Relaxed point defects in Cd3In3PAs2Se3 (P3m1)

Each is one defect in a periodic cell, named by the atoms that it adds and removes. Nearby atoms may have rearranged, and its site needn't be the most stable one. Unless it was free, the lattice is the bulk crystal's, which may come from another functional.

One As vacancy (As13Cd21In21P7Se21, charge +1), relaxed in r2SCAN:
83
Lattice="8.5789 7.4295 0 10.7236 -3.7148 0 4.2894 0 -21.2147" pbc="T T T"
P 8.575 -0.024 -21.155
P 12.857 -0.014 -21.204
P 17.149 -0.008 -21.205
P 10.712 3.705 -21.204
P 15.01 3.705 -21.201
P 19.3 3.703 -21.198
P 12.875 7.422 -21.199
In 10.728 -1.243 -20.453
In 15.01 -1.237 -20.47
In 8.573 2.472 -20.474
In 12.866 2.474 -20.483
In 17.155 2.477 -20.472
In 21.455 2.478 -20.484
In 15.009 6.184 -20.452
Se 10.727 -1.25 -17.797
Se 15.015 -1.243 -17.809
Se 8.564 2.476 -17.815
Se 12.866 2.464 -17.823
Se 17.156 2.474 -17.813
Se 21.452 2.477 -17.825
Se 15.004 6.181 -17.794
Cd 12.876 -2.483 -16.803
Cd 6.432 1.23 -16.799
Cd 10.713 1.241 -16.832
Cd 15.013 1.236 -16.815
Cd 19.312 1.242 -16.83
Cd 12.856 4.935 -16.819
Cd 17.156 4.95 -16.807
As 12.881 -2.476 -14.172
As 6.441 1.235 -14.165
As 15.019 1.245 -14.184
As 10.704 1.252 -14.205
As 19.329 1.261 -14.204
As 12.86 4.924 -14.19
As 17.163 4.962 -14.179
In 4.303 -0.025 -13.374
In 12.853 0.032 -13.399
In 17.195 0.032 -13.398
In 15.026 3.734 -13.351
In 8.594 0.011 -13.322
In 10.718 3.721 -13.319
In 19.31 3.74 -13.34
Se 4.306 -0.099 -10.671
Se 8.633 -0.014 -10.653
Se 12.812 0.039 -10.705
Se 10.679 3.694 -10.654
Se 19.3 3.704 -10.677
Se 6.505 3.752 -10.7
Se 14.996 3.754 -10.68
Cd 15.02 -1.249 -10.407
Cd 12.877 2.529 -9.687
Cd 17.121 2.526 -9.696
Cd 10.737 -1.284 -9.594
Cd 6.513 -1.224 -9.587
Cd 8.58 2.424 -9.572
Cd 10.685 6.164 -9.638
As 12.655 2.454 -7.071
As 17.215 2.482 -7.069
As 11.036 -1.301 -6.992
As 6.544 -1.211 -6.982
As 8.267 2.428 -6.973
As 10.746 6.225 -7.028
In 12.917 4.964 -6.253
In 8.784 -2.444 -6.181
In 13.417 -2.442 -6.176
In 10.486 1.155 -6.18
In 5.869 1.264 -6.195
In 8.617 4.906 -6.154
In 14.934 1.783 -6.065
Se 2.19 1.218 -3.554
Se 6.39 1.216 -3.562
Se 12.881 4.948 -3.581
Se 8.6 -2.501 -3.545
Se 10.687 1.234 -3.545
Se 14.997 1.207 -3.547
Se 8.586 4.943 -3.526
Cd 4.298 -0.019 -2.466
Cd 8.552 -0.016 -2.531
Cd 12.815 -0.038 -2.531
Cd 6.459 3.665 -2.528
Cd 10.755 3.718 -2.528
Cd 15.001 3.73 -2.517
Cd 19.329 3.712 -2.525

One As vacancy (As13Cd21In21P7Se21, charge -1), relaxed in r2SCAN:
83
Lattice="8.5789 7.4295 0 10.7236 -3.7148 0 4.2894 0 -21.2147" pbc="T T T"
P 15.029 -3.691 -21.181
P 8.582 0.022 -21.154
P 12.862 0.031 -21.204
P 17.151 0.041 -21.207
P 10.712 3.748 -21.209
P 19.297 3.742 -21.182
P 14.999 3.779 -21.116
In 15.015 -1.198 -20.463
In 8.573 2.52 -20.45
In 21.454 2.518 -20.458
In 10.741 -1.204 -20.411
In 12.849 2.517 -20.436
In 17.152 2.519 -20.415
In 15.021 6.276 -20.312
Se 10.757 -1.221 -17.754
Se 14.995 -1.164 -17.825
Se 8.57 2.549 -17.806
Se 17.131 2.53 -17.768
Se 21.495 2.534 -17.816
Se 12.768 2.552 -17.789
Se 6.46 -0.966 -17.616
Cd 14.914 1.322 -16.807
Cd 19.359 1.325 -16.796
Cd 12.931 5.035 -16.759
Cd 12.921 -2.446 -16.714
Cd 10.65 1.259 -16.702
Cd 17.144 5.019 -16.729
Cd 6.415 1.649 -16.442
As 14.862 1.144 -14.206
As 19.261 1.201 -14.195
As 13.217 -2.609 -14.106
As 10.385 1.136 -14.089
As 12.927 4.882 -14.148
As 17.284 4.913 -14.117
In 17.065 -0.367 -14.04
In 12.679 -0.097 -13.397
In 15.114 3.601 -13.4
In 10.696 3.671 -13.39
In 4.9 -0.089 -13.265
In 8.008 -0.086 -13.254
In 19.509 3.667 -13.339
Se 6.428 3.587 -11.069
Se 12.865 -0.039 -10.712
Se 10.702 3.681 -10.706
Se 15.025 3.668 -10.709
Se 19.322 3.668 -10.678
Se 4.339 -0.045 -10.638
Se 8.569 -0.047 -10.619
Cd 17.154 2.293 -9.858
Cd 15.109 -1.22 -9.775
Cd 8.473 2.487 -9.766
Cd 10.748 -1.272 -9.682
Cd 12.858 2.45 -9.724
Cd 10.747 6.148 -9.696
Cd 6.455 -1.302 -9.61
As 17.165 2.439 -7.176
As 4.307 2.474 -7.122
As 8.566 2.475 -7.114
As 12.868 2.466 -7.079
As 10.733 6.182 -7.058
As 6.437 -1.267 -6.995
As 10.728 -1.249 -7.05
In 15.032 1.241 -6.251
In 8.6 -2.517 -6.236
In 12.898 -2.464 -6.237
In 6.442 1.248 -6.222
In 10.715 1.255 -6.233
In 12.864 4.941 -6.185
In 8.576 4.956 -6.241
Se 8.6 -2.497 -3.559
Se 12.888 -2.458 -3.562
Se 6.421 1.242 -3.552
Se 10.705 1.278 -3.553
Se 15.013 1.253 -3.581
Se 8.576 4.96 -3.567
Se 12.858 4.951 -3.518
Cd 4.283 0.002 -2.493
Cd 8.575 -0.002 -2.543
Cd 12.86 0.031 -2.543
Cd 6.428 3.727 -2.539
Cd 10.705 3.748 -2.46
Cd 15.023 3.722 -2.517
Cd 19.338 3.714 -2.517

One As vacancy (As13Cd21In21P7Se21, charge +2, atomic moments summing to 0.4 μB), relaxed in r2SCAN:
83
Lattice="8.5789 7.4295 0 10.7236 -3.7148 0 4.2894 0 -21.2147" pbc="T T T"
P 4.29 0.001 -21.165
P 8.574 -0.013 -21.163
P 12.859 -0.006 -21.174
P 17.147 0.001 -21.175
P 10.716 3.713 -21.175
P 15.009 3.711 -21.175
P 19.298 3.708 -21.176
In 8.572 2.479 -20.463
In 12.868 2.483 -20.457
In 21.45 2.486 -20.452
In 10.723 -1.237 -20.444
In 15.011 -1.228 -20.44
In 17.154 2.485 -20.446
In 15.012 6.194 -20.44
Se 10.724 -1.247 -17.799
Se 15.009 -1.235 -17.794
Se 8.564 2.474 -17.816
Se 12.866 2.469 -17.81
Se 17.153 2.476 -17.801
Se 21.448 2.481 -17.807
Se 15.009 6.189 -17.795
Cd 12.869 -2.477 -16.805
Cd 6.428 1.236 -16.808
Cd 10.713 1.241 -16.843
Cd 15.01 1.242 -16.808
Cd 19.306 1.236 -16.839
Cd 12.863 4.945 -16.83
Cd 17.156 4.953 -16.817
As 12.874 -2.473 -14.177
As 6.431 1.239 -14.179
As 15.012 1.241 -14.18
As 10.702 1.253 -14.217
As 19.324 1.254 -14.214
As 12.866 4.929 -14.205
As 17.157 4.958 -14.194
In 4.296 -0.022 -13.399
In 8.584 0.011 -13.371
In 12.844 0.031 -13.41
In 17.191 0.03 -13.415
In 10.725 3.725 -13.359
In 15.023 3.731 -13.374
In 19.304 3.735 -13.377
Se 4.293 -0.08 -10.689
Se 8.616 -0.004 -10.691
Se 12.802 0.043 -10.703
Se 10.716 3.714 -10.684
Se 15.006 3.75 -10.694
Se 19.289 3.699 -10.701
Se 6.502 3.751 -10.707
Cd 15.014 -1.236 -10.404
Cd 10.716 -1.289 -9.68
Cd 6.499 -1.213 -9.681
Cd 8.61 2.441 -9.689
Cd 12.887 2.528 -9.712
Cd 17.123 2.519 -9.719
Cd 10.678 6.18 -9.696
As 6.476 -1.295 -7.058
As 10.822 -1.264 -7.059
As 17.204 2.435 -7.085
As 8.489 2.51 -7.059
As 12.734 2.458 -7.085
As 10.748 6.207 -7.071
In 8.674 -2.503 -6.172
In 10.609 1.198 -6.164
In 12.87 4.956 -6.185
In 12.949 -2.496 -6.119
In 6.507 1.114 -6.085
In 8.622 4.968 -6.116
In 14.961 1.684 -6.042
Se 12.876 4.924 -3.553
Se 8.578 -2.495 -3.545
Se 2.163 1.232 -3.506
Se 6.4 1.231 -3.498
Se 10.689 1.236 -3.54
Se 14.998 1.197 -3.515
Se 8.596 4.962 -3.509
Cd 4.273 -0.057 -2.467
Cd 8.581 -0.024 -2.484
Cd 12.808 -0.009 -2.482
Cd 6.47 3.718 -2.483
Cd 10.741 3.704 -2.484
Cd 15.014 3.716 -2.484
Cd 19.291 3.721 -2.473

One As vacancy (As13Cd21In21P7Se21, charge -2, atomic moments summing to 0.5 μB), relaxed in r2SCAN:
83
Lattice="8.5789 7.4295 0 10.7236 -3.7148 0 4.2894 0 -21.2147" pbc="T T T"
P 15.029 -3.685 -21.176
P 8.584 0.025 -21.162
P 12.868 0.039 -21.19
P 17.155 0.032 -21.208
P 19.301 3.747 -21.178
P 10.721 3.758 -21.212
P 15.008 3.767 -21.141
In 10.741 -1.195 -20.405
In 15.019 -1.195 -20.424
In 8.584 2.525 -20.444
In 12.856 2.527 -20.429
In 17.157 2.511 -20.419
In 21.458 2.524 -20.438
In 15.023 6.259 -20.324
Se 10.767 -1.218 -17.759
Se 15.067 -1.204 -17.798
Se 8.583 2.545 -17.822
Se 17.137 2.512 -17.782
Se 21.478 2.526 -17.8
Se 12.797 2.556 -17.788
Se 15.048 6.411 -17.664
Cd 14.931 1.286 -16.797
Cd 19.343 1.298 -16.753
Cd 12.946 -2.433 -16.712
Cd 10.663 1.275 -16.712
Cd 12.93 5.041 -16.728
Cd 17.148 4.998 -16.743
Cd 6.51 1.531 -16.35
As 19.172 1.128 -14.156
As 14.867 1.172 -14.2
As 13.179 -2.607 -14.102
As 10.42 1.166 -14.104
As 17.278 4.882 -14.137
As 12.915 5.033 -14.113
In 16.945 -0.515 -13.885
In 8.011 -0.063 -13.428
In 12.689 -0.081 -13.426
In 15.061 3.648 -13.435
In 19.478 3.616 -13.373
In 10.705 3.715 -13.425
In 4.957 0.139 -13.26
Se 6.417 3.618 -10.963
Se 8.561 -0.05 -10.712
Se 12.859 -0.048 -10.716
Se 10.699 3.67 -10.715
Se 15.023 3.675 -10.72
Se 19.315 3.662 -10.691
Se 4.32 -0.046 -10.617
Cd 15.084 -1.237 -9.752
Cd 17.147 2.319 -9.823
Cd 8.484 2.45 -9.772
Cd 6.466 -1.288 -9.651
Cd 10.716 -1.269 -9.722
Cd 12.863 2.444 -9.75
Cd 10.736 6.134 -9.709
As 10.726 -1.255 -7.073
As 17.164 2.448 -7.145
As 4.301 2.476 -7.099
As 8.569 2.467 -7.114
As 12.868 2.463 -7.094
As 10.732 6.177 -7.065
As 6.443 -1.265 -7.02
In 8.599 -2.507 -6.225
In 12.89 -2.47 -6.238
In 6.441 1.242 -6.225
In 10.719 1.245 -6.244
In 15.028 1.246 -6.241
In 12.871 4.94 -6.204
In 8.579 4.95 -6.241
Se 12.883 -2.461 -3.561
Se 6.425 1.246 -3.551
Se 10.71 1.269 -3.563
Se 15.011 1.259 -3.569
Se 8.581 4.966 -3.566
Se 8.597 -2.482 -3.547
Se 12.861 4.955 -3.533
Cd 4.287 0.005 -2.494
Cd 8.577 0.01 -2.523
Cd 12.859 0.027 -2.536
Cd 6.435 3.734 -2.536
Cd 10.71 3.74 -2.476
Cd 15.02 3.731 -2.507
Cd 19.331 3.721 -2.506

One Cd vacancy (As14Cd20In21P7Se21, charge -2), relaxed in r2SCAN:
83
Lattice="8.5789 7.4295 0 10.7236 -3.7148 0 4.2894 0 -21.2147" pbc="T T T"
P 4.298 0.003 -21.159
P 8.57 0.004 -21.163
P 12.872 -0.005 -21.161
P 17.156 -0.014 -21.163
P 10.717 3.712 -21.169
P 15.014 3.721 -21.165
P 19.302 3.714 -21.169
In 10.716 -1.221 -20.416
In 12.871 2.487 -20.423
In 17.157 2.469 -20.42
In 21.464 2.488 -20.418
In 15.012 -1.228 -20.324
In 8.588 2.488 -20.33
In 15.017 6.196 -20.326
Se 10.728 -1.243 -17.776
Se 12.861 2.482 -17.78
Se 17.148 2.472 -17.78
Se 21.44 2.472 -17.78
Se 15.194 -1.348 -17.742
Se 8.394 2.37 -17.749
Se 15.024 6.402 -17.742
Cd 12.966 -2.411 -16.853
Cd 14.994 1.116 -16.856
Cd 19.31 1.118 -16.857
Cd 10.62 1.305 -16.859
Cd 12.979 5.017 -16.86
Cd 17.056 4.992 -16.857
As 6.434 1.231 -14.538
As 12.892 -2.497 -14.202
As 10.706 1.232 -14.207
As 15.026 1.221 -14.207
As 19.281 1.222 -14.208
As 12.875 4.972 -14.208
As 17.164 4.973 -14.206
In 17.16 -0.122 -13.427
In 12.867 0.006 -13.406
In 4.407 0.069 -13.421
In 8.478 0.074 -13.427
In 10.733 3.73 -13.407
In 15.024 3.719 -13.406
In 19.309 3.718 -13.406
Se 4.296 -0.001 -10.714
Se 8.572 0.002 -10.718
Se 12.868 -0.005 -10.704
Se 17.155 -0.012 -10.718
Se 10.721 3.711 -10.705
Se 15.012 3.714 -10.704
Se 19.301 3.711 -10.708
Cd 6.437 -1.231 -9.701
Cd 10.716 -1.236 -9.71
Cd 15.019 -1.245 -9.701
Cd 8.571 2.472 -9.702
Cd 12.867 2.473 -9.704
Cd 17.156 2.465 -9.712
Cd 10.731 6.191 -9.711
As 6.435 -1.24 -7.061
As 10.721 -1.239 -7.067
As 4.289 2.475 -7.061
As 8.577 2.476 -7.061
As 12.866 2.475 -7.063
As 17.156 2.473 -7.068
As 10.724 6.19 -7.069
In 8.583 -2.469 -6.199
In 12.871 -2.467 -6.201
In 6.438 1.247 -6.194
In 10.726 1.248 -6.196
In 15.016 1.248 -6.199
In 8.583 4.964 -6.198
In 12.873 4.963 -6.199
Se 8.581 -2.483 -3.542
Se 2.142 1.235 -3.547
Se 6.435 1.23 -3.537
Se 10.724 1.238 -3.54
Se 15.007 1.234 -3.542
Se 8.573 4.952 -3.541
Se 12.866 4.953 -3.543
Cd 4.283 0 -2.474
Cd 8.585 -0.006 -2.481
Cd 12.866 -0.009 -2.474
Cd 6.428 3.709 -2.487
Cd 10.721 3.719 -2.484
Cd 15.012 3.713 -2.489
Cd 19.307 3.714 -2.471

One Cd vacancy (As14Cd20In21P7Se21, charge -1, atomic moments summing to 0.6 μB), relaxed in r2SCAN:
83
Lattice="8.5789 7.4295 0 10.7236 -3.7148 0 4.2894 0 -21.2147" pbc="T T T"
P 4.3 0 -21.161
P 8.572 0.002 -21.165
P 12.876 -0.008 -21.16
P 17.156 -0.016 -21.165
P 10.715 3.708 -21.166
P 15.014 3.722 -21.165
P 19.301 3.712 -21.172
In 10.72 -1.224 -20.431
In 12.872 2.484 -20.44
In 17.157 2.468 -20.436
In 21.463 2.485 -20.435
In 15.019 -1.234 -20.337
In 8.582 2.483 -20.343
In 15.02 6.196 -20.339
Se 10.734 -1.243 -17.78
Se 12.863 2.481 -17.784
Se 17.147 2.475 -17.784
Se 21.446 2.466 -17.785
Se 15.2 -1.354 -17.739
Se 8.394 2.37 -17.746
Se 15.028 6.41 -17.745
Cd 12.964 -2.418 -16.879
Cd 14.998 1.117 -16.884
Cd 19.309 1.127 -16.886
Cd 10.628 1.304 -16.884
Cd 12.987 5.015 -16.888
Cd 17.061 4.995 -16.883
As 6.448 1.253 -14.563
As 12.9 -2.493 -14.224
As 10.707 1.245 -14.228
As 15.016 1.233 -14.227
As 19.284 1.232 -14.229
As 12.88 4.979 -14.229
As 17.169 4.976 -14.225
In 17.139 -0.123 -13.4
In 12.856 -0.012 -13.374
In 4.411 0.057 -13.392
In 8.47 0.052 -13.398
In 10.722 3.723 -13.374
In 15.017 3.711 -13.374
In 19.303 3.707 -13.372
Se 4.3 0.003 -10.716
Se 8.567 0.006 -10.72
Se 12.865 -0.004 -10.701
Se 17.154 -0.012 -10.721
Se 10.721 3.714 -10.702
Se 15.012 3.715 -10.701
Se 19.301 3.712 -10.703
Cd 6.436 -1.234 -9.68
Cd 10.711 -1.234 -9.694
Cd 15.018 -1.243 -9.68
Cd 8.57 2.474 -9.684
Cd 12.866 2.474 -9.684
Cd 17.155 2.463 -9.695
Cd 10.733 6.194 -9.695
As 6.434 -1.239 -7.052
As 10.719 -1.236 -7.062
As 4.289 2.476 -7.053
As 8.577 2.477 -7.054
As 12.866 2.476 -7.054
As 17.157 2.473 -7.063
As 10.724 6.191 -7.063
In 8.584 -2.47 -6.194
In 12.869 -2.467 -6.197
In 6.438 1.248 -6.186
In 10.725 1.249 -6.189
In 15.017 1.249 -6.192
In 8.583 4.965 -6.192
In 12.871 4.964 -6.192
Se 8.582 -2.483 -3.541
Se 12.865 -2.48 -3.546
Se 6.437 1.228 -3.532
Se 10.725 1.241 -3.536
Se 15.006 1.234 -3.54
Se 8.57 4.953 -3.538
Se 12.865 4.955 -3.539
Cd 4.283 0.002 -2.481
Cd 8.59 -0.008 -2.483
Cd 12.865 -0.009 -2.481
Cd 6.425 3.707 -2.49
Cd 10.719 3.724 -2.487
Cd 15.012 3.714 -2.495
Cd 19.307 3.715 -2.477

One In vacancy (As14Cd21In20P7Se21, charge -3), relaxed in r2SCAN:
83
Lattice="8.5789 7.4295 0 10.7236 -3.7148 0 4.2894 0 -21.2147" pbc="T T T"
P 8.58 -0.007 -21.184
P 12.869 0.003 -21.182
P 17.154 -0.004 -21.19
P 10.717 3.715 -21.185
P 15.01 3.714 -21.191
P 19.304 3.713 -21.188
P 12.868 7.426 -21.188
In 10.732 -1.232 -20.406
In 15.015 -1.234 -20.396
In 8.577 2.48 -20.411
In 12.869 2.492 -20.407
In 17.159 2.484 -20.419
In 21.453 2.486 -20.396
In 15.015 6.199 -20.397
Se 10.749 -1.254 -17.776
Se 15.011 -1.264 -17.783
Se 8.554 2.462 -17.783
Se 12.868 2.506 -17.777
Se 17.151 2.471 -17.792
Se 21.466 2.483 -17.779
Se 15.006 6.201 -17.783
Cd 10.724 1.239 -16.742
Cd 14.998 1.207 -16.731
Cd 19.326 1.24 -16.738
Cd 17.148 4.966 -16.728
Cd 12.866 -2.482 -16.567
Cd 6.438 1.242 -16.574
Cd 12.877 4.959 -16.58
As 14.985 1.227 -14.13
As 10.717 1.251 -14.14
As 8.572 4.944 -14.137
As 17.178 4.952 -14.127
As 13.228 -2.694 -14.01
As 6.067 1.032 -14.019
As 12.897 5.359 -14.02
In 17.163 -0.147 -13.45
In 8.439 0.108 -13.463
In 10.878 3.814 -13.456
In 12.844 -0.164 -13.445
In 14.897 3.782 -13.442
In 19.445 3.798 -13.441
Se 4.296 -0.004 -10.87
Se 8.572 -0.016 -10.718
Se 12.88 -0.006 -10.709
Se 17.138 -0.011 -10.713
Se 10.717 3.727 -10.716
Se 15.016 3.729 -10.708
Se 19.324 3.694 -10.706
Cd 15.01 -1.368 -9.772
Cd 6.334 -1.175 -9.773
Cd 10.727 -1.246 -9.769
Cd 8.572 2.468 -9.774
Cd 12.865 2.483 -9.77
Cd 17.163 2.472 -9.778
Cd 10.845 6.248 -9.772
As 6.437 -1.24 -7.102
As 10.728 -1.243 -7.1
As 4.292 2.474 -7.104
As 8.576 2.471 -7.104
As 12.868 2.478 -7.1
As 17.16 2.474 -7.107
As 10.727 6.188 -7.103
In 8.584 -2.467 -6.253
In 10.728 1.247 -6.253
In 15.019 1.244 -6.256
In 8.587 4.961 -6.259
In 12.881 -2.471 -6.249
In 6.435 1.243 -6.246
In 12.876 4.969 -6.244
Se 8.58 -2.48 -3.566
Se 2.144 1.234 -3.562
Se 6.434 1.235 -3.559
Se 10.721 1.235 -3.566
Se 15.011 1.235 -3.567
Se 8.575 4.95 -3.57
Se 12.867 4.949 -3.559
Cd 4.288 -0.002 -2.514
Cd 8.58 -0.002 -2.512
Cd 12.867 -0.003 -2.52
Cd 6.434 3.715 -2.516
Cd 10.718 3.714 -2.52
Cd 15.016 3.711 -2.517
Cd 19.303 3.71 -2.515

One In vacancy (As14Cd21In20P7Se21, charge -2, atomic moments summing to 0.6 μB), loosely relaxed in r2SCAN:
83
Lattice="8.5789 7.4295 0 10.7236 -3.7148 0 4.2894 0 -21.2147" pbc="T T T"
P 8.584 -0.007 -21.186
P 12.869 0.006 -21.19
P 17.157 -0.002 -21.198
P 10.716 3.715 -21.187
P 15.009 3.716 -21.194
P 19.305 3.713 -21.192
P 12.868 7.425 -21.194
In 10.737 -1.233 -20.42
In 15.016 -1.231 -20.431
In 8.575 2.479 -20.425
In 12.868 2.494 -20.419
In 17.16 2.487 -20.435
In 21.453 2.486 -20.411
In 15.018 6.2 -20.419
Se 10.765 -1.256 -17.775
Se 15.003 -1.241 -17.804
Se 8.548 2.456 -17.779
Se 12.86 2.504 -17.777
Se 17.155 2.475 -17.793
Se 10.748 6.188 -17.783
Se 15.014 6.177 -17.79
Cd 10.721 1.235 -16.762
Cd 15.001 1.226 -16.755
Cd 19.325 1.243 -16.77
Cd 6.403 1.224 -16.681
Cd 17.169 4.97 -16.749
Cd 12.892 -2.487 -16.618
Cd 12.883 4.951 -16.599
As 8.585 4.9 -14.157
As 6.141 1.104 -14.09
As 10.682 1.243 -14.148
As 14.939 1.259 -14.146
As 17.21 4.922 -14.138
As 13.253 -2.691 -14.048
As 12.896 5.387 -14.038
In 12.825 -0.176 -13.42
In 17.088 -0.073 -13.377
In 8.451 0.019 -13.37
In 19.462 3.728 -13.382
In 10.89 3.792 -13.41
In 14.89 3.799 -13.412
Se 4.298 0.006 -10.895
Se 8.556 -0.016 -10.682
Se 12.873 -0.007 -10.711
Se 17.129 -0.009 -10.689
Se 10.725 3.734 -10.705
Se 15.014 3.736 -10.704
Se 19.334 3.69 -10.69
Cd 14.992 -1.383 -9.744
Cd 6.3 -1.175 -9.738
Cd 10.731 -1.245 -9.738
Cd 8.58 2.48 -9.747
Cd 12.87 2.479 -9.745
Cd 17.154 2.482 -9.749
Cd 10.87 6.257 -9.742
As 6.433 -1.239 -7.088
As 10.727 -1.242 -7.087
As 15.013 -1.241 -7.094
As 8.576 2.473 -7.095
As 12.868 2.48 -7.091
As 17.159 2.476 -7.097
As 10.729 6.189 -7.092
In 15.017 1.245 -6.252
In 8.587 4.963 -6.256
In 8.582 -2.464 -6.248
In 12.88 -2.471 -6.239
In 6.434 1.245 -6.24
In 10.728 1.249 -6.248
In 12.875 4.968 -6.231
Se 8.579 -2.478 -3.569
Se 2.145 1.233 -3.561
Se 6.434 1.238 -3.561
Se 10.721 1.236 -3.569
Se 15.013 1.236 -3.572
Se 8.574 4.95 -3.574
Se 12.867 4.948 -3.555
Cd 4.291 -0.002 -2.52
Cd 8.579 0 -2.522
Cd 12.869 -0.001 -2.531
Cd 6.433 3.715 -2.521
Cd 10.715 3.713 -2.528
Cd 15.018 3.711 -2.525
Cd 19.302 3.709 -2.526

One interstitial Se atom (As14Cd21In21P7Se22, charge -2), loosely relaxed in r2SCAN:
85
Lattice="8.5789 7.4295 0 10.7236 -3.7148 0 4.2894 0 -21.2147" pbc="T T T"
P 8.575 -0.002 -21.197
P 12.863 0.004 -21.19
P 17.157 -0.005 -21.207
P 10.724 3.716 -21.196
In 10.723 -1.232 -20.458
In 15.013 -1.232 -20.463
In 8.583 2.486 -20.455
In 17.16 2.489 -20.48
In 21.447 2.491 -20.466
In 15.011 6.197 -20.464
In 12.871 2.489 -20.442
Se 10.716 -1.249 -17.818
Se 15.008 -1.243 -17.827
Se 8.568 2.47 -17.818
Se 12.867 2.476 -17.794
Se 17.164 2.486 -17.835
Se 21.428 2.481 -17.823
Se 14.999 6.192 -17.827
Cd 12.867 -2.474 -16.763
Cd 10.708 1.227 -16.772
Cd 15.038 1.233 -16.783
Cd 19.291 1.228 -16.764
Cd 12.851 4.97 -16.773
Cd 17.14 4.958 -16.767
Cd 6.421 1.234 -16.732
As 12.86 -2.475 -14.166
As 10.672 1.208 -14.169
As 15.053 1.23 -14.183
As 19.274 1.232 -14.164
As 12.843 5.009 -14.171
As 17.143 4.981 -14.167
As 6.424 1.244 -14.141
In 12.874 0.036 -13.383
In 10.722 3.711 -13.378
In 14.99 3.733 -13.39
In 19.288 3.728 -13.301
In 4.262 0.04 -13.126
In 8.564 -0.002 -13.089
In 17.169 0.025 -13.106
Se 6.528 1.225 -10.919
Se 13.281 0.097 -10.753
Se 10.614 3.384 -10.736
Se 19.246 3.702 -10.661
Se 14.751 4.005 -10.747
Se 9.162 -0.519 -10.588
Se 3.6 -0.13 -10.596
Se 17.311 0.655 -10.574
Cd 11.421 -1.379 -9.715
Cd 15.402 -1.134 -9.689
Cd 6.099 -0.993 -9.693
Cd 12.859 2.476 -9.679
Cd 16.893 3.021 -9.684
Cd 10.305 5.753 -9.711
Cd 8.633 1.988 -9.637
As 10.791 -1.255 -7.097
As 6.418 -1.236 -7.071
As 4.312 2.47 -7.064
As 12.869 2.465 -7.05
As 17.13 2.517 -7.077
As 10.693 6.145 -7.09
As 8.59 2.436 -7.04
In 8.607 -2.438 -6.264
In 8.551 4.954 -6.262
In 12.896 -2.503 -6.238
In 6.44 1.236 -6.196
In 10.742 1.215 -6.209
In 15.026 1.241 -6.226
In 12.861 4.959 -6.235
Se 8.587 -2.452 -3.572
Se 2.16 1.211 -3.556
Se 8.548 4.945 -3.573
Se 12.855 4.941 -3.555
Se 6.434 1.23 -3.521
Se 10.733 1.226 -3.535
Se 15.009 1.238 -3.547
Cd 10.698 3.717 -2.552
Cd 15.024 3.727 -2.559
Cd 19.296 3.71 -2.557
Cd 4.293 -0.019 -2.524
Cd 8.585 0.003 -2.517
Cd 12.877 -0.024 -2.539
Cd 6.426 3.713 -2.526
P 10.715 3.713 -0.002
P 15.012 3.718 -0.009
P 8.576 7.427 -0.004

One interstitial Se atom (As14Cd21In21P7Se22, charge -1, atomic moments summing to 0.7 μB), relaxed in r2SCAN:
85
Lattice="8.5789 7.4295 0 10.7236 -3.7148 0 4.2894 0 -21.2147" pbc="T T T"
P 14.992 -3.707 -21.196
P 8.56 0.007 -21.19
P 12.834 0.01 -21.204
P 17.125 0.013 -21.196
P 10.698 3.728 -21.203
P 14.994 3.727 -21.204
P 19.276 3.712 -21.198
In 10.703 -1.231 -20.463
In 14.982 -1.215 -20.473
In 8.554 2.501 -20.474
In 12.854 2.501 -20.488
In 21.429 2.498 -20.456
In 14.996 6.21 -20.46
In 17.133 2.498 -20.447
Se 12.885 2.544 -17.854
Se 10.681 -1.209 -17.823
Se 14.938 -1.187 -17.834
Se 8.533 2.523 -17.841
Se 17.118 2.525 -17.796
Se 21.418 2.523 -17.808
Se 14.984 6.235 -17.816
Cd 10.733 1.315 -16.899
Cd 12.815 -2.429 -16.761
Cd 6.363 1.306 -16.833
Cd 14.98 1.273 -16.761
Cd 19.271 1.279 -16.795
Cd 12.843 5.001 -16.786
Cd 17.12 5.009 -16.755
As 10.663 1.297 -14.323
As 12.812 -2.408 -14.152
As 6.375 1.298 -14.243
As 14.913 1.263 -14.154
As 19.239 1.285 -14.188
As 12.809 5.018 -14.181
As 17.103 5.016 -14.139
In 10.671 3.747 -13.369
In 14.953 3.765 -13.361
In 4.25 0.077 -13.304
In 8.531 0.075 -13.261
In 17.089 0.06 -13.328
In 19.263 3.769 -13.331
In 12.735 0.074 -13.233
Se 10.094 0.374 -11.064
Se 7.153 0.492 -10.875
Se 3.964 -0.051 -10.659
Se 17.312 0.207 -10.689
Se 14.872 3.696 -10.698
Se 19.168 3.739 -10.671
Se 10.729 3.795 -10.703
Se 13.263 -0.11 -10.612
Cd 4.715 2.331 -9.726
Cd 12.756 2.342 -9.738
Cd 8.673 2.374 -9.682
Cd 17.005 2.583 -9.647
Cd 10.474 6.161 -9.613
Cd 6.096 -1.408 -9.522
Cd 11.081 -1.392 -9.502
As 4.31 2.414 -7.09
As 8.574 2.421 -7.053
As 12.839 2.424 -7.087
As 17.125 2.434 -7.033
As 10.691 6.143 -7.002
As 6.394 -1.299 -6.945
As 10.736 -1.302 -6.937
In 8.564 -2.53 -6.174
In 12.91 -2.516 -6.168
In 6.432 1.215 -6.183
In 10.721 1.215 -6.191
In 14.984 1.185 -6.242
In 8.549 4.908 -6.203
In 12.83 4.886 -6.172
Se 14.978 1.217 -3.572
Se 8.559 -2.5 -3.517
Se 2.153 1.223 -3.512
Se 6.42 1.227 -3.525
Se 10.701 1.225 -3.532
Se 8.541 4.938 -3.541
Se 12.835 4.923 -3.518
Cd 4.289 -0.024 -2.512
Cd 8.559 -0.014 -2.525
Cd 12.848 -0.002 -2.519
Cd 6.394 3.712 -2.528
Cd 10.684 3.703 -2.525
Cd 14.988 3.682 -2.525
Cd 19.298 3.701 -2.524
